Relaxed surfaces of SnF4 (I4/mmm)

Miller indices refer to the conventional cell with roughly a = 4.0 Å, c = 7.9 Å. A slab's termination, or an adsorbate's site, needn't be the most stable one. Unless it was free, the lattice is the bulk crystal's, which may come from another functional.

A (001) slab (16 F and 4 Sn atoms), relaxed in r2SCAN+rVV10:
20
Lattice="4.0623 0 0 0 4.0623 0 0 0 29.5642" pbc="T T F"
F 0 0 7.161
Sn 0 0 9.031
F 2.031 0 9.011
F 0 2.031 9.011
F 0 0 10.921
F 2.031 2.031 10.971
F 2.031 0 12.862
F 0 2.031 12.862
Sn 2.031 2.031 12.86
F 2.031 2.031 14.749
F 0 0 14.815
Sn 0 0 16.704
F 2.031 0 16.703
F 0 2.031 16.703
F 0 0 18.593
F 2.031 2.031 18.644
Sn 2.031 2.031 20.533
F 2.031 0 20.553
F 0 2.031 20.553
F 2.031 2.031 22.403

A (001) slab (24 F and 6 Sn atoms), relaxed in r2SCAN+rVV10 with the first 8 atoms held:
30
Lattice="4.0623 0 0 0 4.0623 0 0 0 37.2353" pbc="T T F"
Sn 0 0 16.7
F 2.031 0 16.7
F 0 2.031 16.7
F 0 0 18.589
F 2.031 2.031 18.647
F 2.031 0 20.535
F 0 2.031 20.535
Sn 2.031 2.031 20.535
F 0 0 7.16
Sn 0 0 9.031
F 2.031 0 9.011
F 0 2.031 9.011
F 0 0 10.92
F 2.031 2.031 10.974
F 2.031 0 12.865
F 0 2.031 12.865
Sn 2.031 2.031 12.864
F 0 0 14.811
F 2.031 2.031 14.752
F 2.031 2.031 22.424
F 0 0 22.483
Sn 0 0 24.372
F 2.031 0 24.371
F 0 2.031 24.371
F 0 0 26.261
F 2.031 2.031 26.315
F 2.031 0 28.224
F 0 2.031 28.224
Sn 2.031 2.031 28.204
F 2.031 2.031 30.075
